Relaxed surfaces of Cu2MgGeSe4 (I-4)

Miller indices refer to the conventional cell with roughly a = 5.7 Å, c = 11.0 Å. A slab's termination, or an adsorbate's site, needn't be the most stable one. Unless it was free, the lattice is the bulk crystal's, which may come from another functional.

A (101) slab (6 Cu, 3 Ge, 3 Mg and 12 Se atoms), relaxed in r2SCAN+rVV10 with the first 10 atoms held:
24
Lattice="5.6194 0 0 -2.8097 6.3186 0 0 0 28.8223" pbc="T T F"
Se 1.328 5.64 11.596
Cu 2.81 3.82 12.193
Se 1.465 1.939 12.913
Cu 2.81 0.036 13.452
Se -1.328 4.445 14.005
Ge 0 2.571 14.71
Se 4.154 0.757 15.293
Mg 2.81 5.105 15.968
Se 1.328 3.142 16.629
Cu 2.81 1.321 17.227
Se 1.026 4.351 7.584
Cu 2.741 5.701 8.128
Cu 2.483 3.013 8.781
Se 1.584 0.716 8.912
Ge 0.035 5.084 9.649
Se -1.432 3.265 10.299
Mg 0.046 1.258 10.934
Se -1.345 5.745 17.928
Cu 0.093 3.905 18.568
Se 4.358 1.941 18.946
Ge 0.01 0.038 19.783
Se 1.326 4.651 20.435
Mg 2.463 2.418 20.526
Se 1.141 0.668 21.682

A (110) slab (12 Cu, 6 Ge, 6 Mg and 24 Se atoms), relaxed in r2SCAN+rVV10 with the first 24 atoms held:
48
Lattice="7.947 0 0 0 11.3192 0 0 0 26.2405" pbc="T T F"
Se 1.975 1.365 11.037
Se 5.949 7.025 11.037
Ge 0 0 11.134
Cu 3.974 0 11.134
Cu 0 5.66 11.134
Ge 3.974 5.66 11.134
Se 5.972 1.365 11.23
Se 1.998 7.025 11.23
Mg 1.987 2.83 13.12
Cu 5.96 2.83 13.12
Se 4.07 4.295 13.109
Se 7.85 4.295 13.132
Cu 1.987 8.489 13.12
Mg 5.96 8.489 13.12
Se 0.097 9.954 13.109
Se 3.877 9.954 13.132
Se 5.949 1.365 15.01
Se 1.975 7.025 15.01
Cu 0 0 15.107
Ge 3.974 0 15.107
Ge 0 5.66 15.107
Cu 3.974 5.66 15.107
Se 1.998 1.365 15.204
Se 5.972 7.025 15.204
Se 6.623 7.025 6.864
Se 3.782 1.148 7.741
Cu 5.167 5.776 7.998
Ge 0.575 6.13 8.102
Cu 2.153 2.49 8.938
Se 4.305 10.387 8.939
Mg 5.671 2.609 8.979
Cu 6.612 8.046 9.004
Se 0.05 3.931 9.079
Se 3.774 4.414 9.128
Se 0.001 10.02 9.139
Mg 2.28 9.086 9.668
Mg 5.667 3.427 16.572
Se -0.001 4.361 17.102
Se 4.173 10.073 17.113
Cu 1.335 2.386 17.237
Se 7.897 9.591 17.162
Se 3.642 4.728 17.302
Cu 5.794 8.15 17.303
Mg 2.276 8.269 17.261
Ge 7.372 0.471 18.139
Cu 2.78 0.116 18.243
Se 4.165 6.808 18.499
Se 1.324 1.366 19.376

A (101) slab (12 Cu, 6 Ge, 6 Mg and 24 Se atoms), relaxed in r2SCAN+rVV10 with the first 22 atoms held:
48
Lattice="6.9152 0 0 -2.3488 10.2693 0 0 0 29.4198" pbc="T T F"
Se -0.018 1.629 11.596
Se 2.265 6.764 11.596
Cu 4.632 1.015 12.193
Cu 0 6.15 12.193
Se 3.459 3.008 12.913
Se -1.173 8.143 12.913
Cu 1.174 2.553 13.452
Cu 3.458 7.687 13.452
Se -0.031 4.543 14.005
Se 2.252 9.677 14.005
Ge 4.632 4.09 14.71
Ge 0 9.225 14.71
Se 1.287 1.031 15.293
Se 3.57 6.166 15.293
Mg 5.806 0.493 15.968
Mg 1.174 5.628 15.968
Se 4.614 2.644 16.629
Se -0.018 7.779 16.629
Cu 2.349 2.031 17.227
Cu 4.632 7.165 17.227
Se 1.176 4.024 17.946
Se 3.459 9.158 17.946
Se 5.706 2.404 7.743
Se 1.176 7.393 7.703
Cu 6.344 0.305 8.188
Se 2.208 3.534 8.829
Cu 3.772 1.8 8.948
Cu -0.689 6.841 8.897
Se 4.51 8.509 8.929
Ge 0.031 3.093 9.645
Ge 2.196 8.148 9.592
Se -1.11 5.109 10.363
Se 1.194 10.239 10.35
Mg 3.349 4.578 10.834
Mg -1.238 9.73 10.86
Cu 5.809 3.468 18.547
Cu 1.207 8.661 18.48
Se 2.318 0.384 19.009
Se 4.545 5.519 18.976
Ge 0.038 0.088 19.714
Ge 2.309 5.043 19.77
Se 1.096 7.081 20.306
Mg 3.547 2.074 20.382
Se 6.046 2.112 20.498
Mg -1.4 6.976 20.724
Cu 2.775 8.172 21.295
Se 2.475 3.864 21.741
Se 4.736 9.099 21.822

A (112) slab (8 Cu, 4 Ge, 4 Mg and 16 Se atoms), relaxed in r2SCAN+rVV10 with the first 16 atoms held:
32
Lattice="6.9152 0 0 0 7.947 0 0 0 24.9395" pbc="T T F"
Se 4.614 0.097 10.424
Se 4.601 3.877 10.443
Se 1.287 5.949 10.412
Se 1.176 1.998 10.57
Cu 2.349 0 11.275
Cu 5.806 1.987 11.275
Ge 2.349 3.974 11.275
Mg 5.806 5.96 11.275
Se 5.919 1.975 13.664
Se 2.331 4.07 13.676
Se 2.318 7.85 13.695
Se 5.808 5.972 13.822
Ge 0.066 0 14.527
Mg 3.523 1.987 14.527
Cu 0.066 3.974 14.527
Cu 3.523 5.96 14.527
Se 3.62 1.986 7.095
Se 3.451 6.022 7.211
Se 6.844 7.87 7.171
Se 6.839 4.142 7.279
Ge 4.61 0.013 7.993
Mg 1.178 2.045 7.96
Cu 4.616 4.045 7.974
Cu 1.177 5.977 7.98
Se 0.088 0.013 16.938
Se 6.794 3.78 16.95
Mg 1.288 5.764 16.971
Se 3.723 5.754 16.966
Se 3.578 1.94 17.101
Cu 4.668 7.853 17.142
Cu 1.305 2.006 17.165
Ge 4.693 3.855 18.286

A (213) slab (10 Cu, 5 Ge, 5 Mg and 20 Se atoms), relaxed in r2SCAN+rVV10 with the first 15 atoms held:
40
Lattice="6.9152 0 0 2.2832 12.3562 0 0 0 24.4095" pbc="T T F"
Ge 4.632 6.811 10.452
Se 6.897 10.962 10.702
Mg 8.09 8.728 10.975
Se 1.176 0.402 11.343
Cu 4.632 10.644 11.498
Se 4.601 2.247 11.715
Cu 5.806 0.205 12.021
Se 1.287 4.254 12.23
Ge 2.349 2.122 12.543
Se 4.614 6.272 12.794
Mg 5.806 4.038 13.066
Se 8.091 8.068 13.435
Cu 2.349 5.955 13.589
Se 4.601 9.914 13.807
Cu 5.806 7.872 14.112
Se 5.879 10.241 6.864
Se 2.362 11.674 7.528
Se 3.745 1.441 8.01
Cu 6.347 8.493 8.184
Cu 3.962 10.089 8.194
Ge 7.049 11.691 8.364
Se 6.946 3.319 8.69
Mg 1.305 1.161 8.826
Se 3.567 5.221 9.074
Cu 4.735 3.127 9.42
Se 6.909 6.878 9.662
Cu 1.406 4.739 9.871
Se 3.565 8.957 10.176
Se 8.17 11.928 14.336
Ge 2.341 9.797 14.69
Se 2.358 1.656 14.939
Mg 5.758 11.768 14.941
Cu 6.947 1.484 15.113
Se 5.819 3.451 15.563
Cu 3.538 3.582 15.633
Se 2.169 5.382 15.939
Se 6.014 7.349 16.473
Mg 3.554 7.343 16.628
Se 2.443 9.561 16.971
Ge 6.88 5.168 17.121
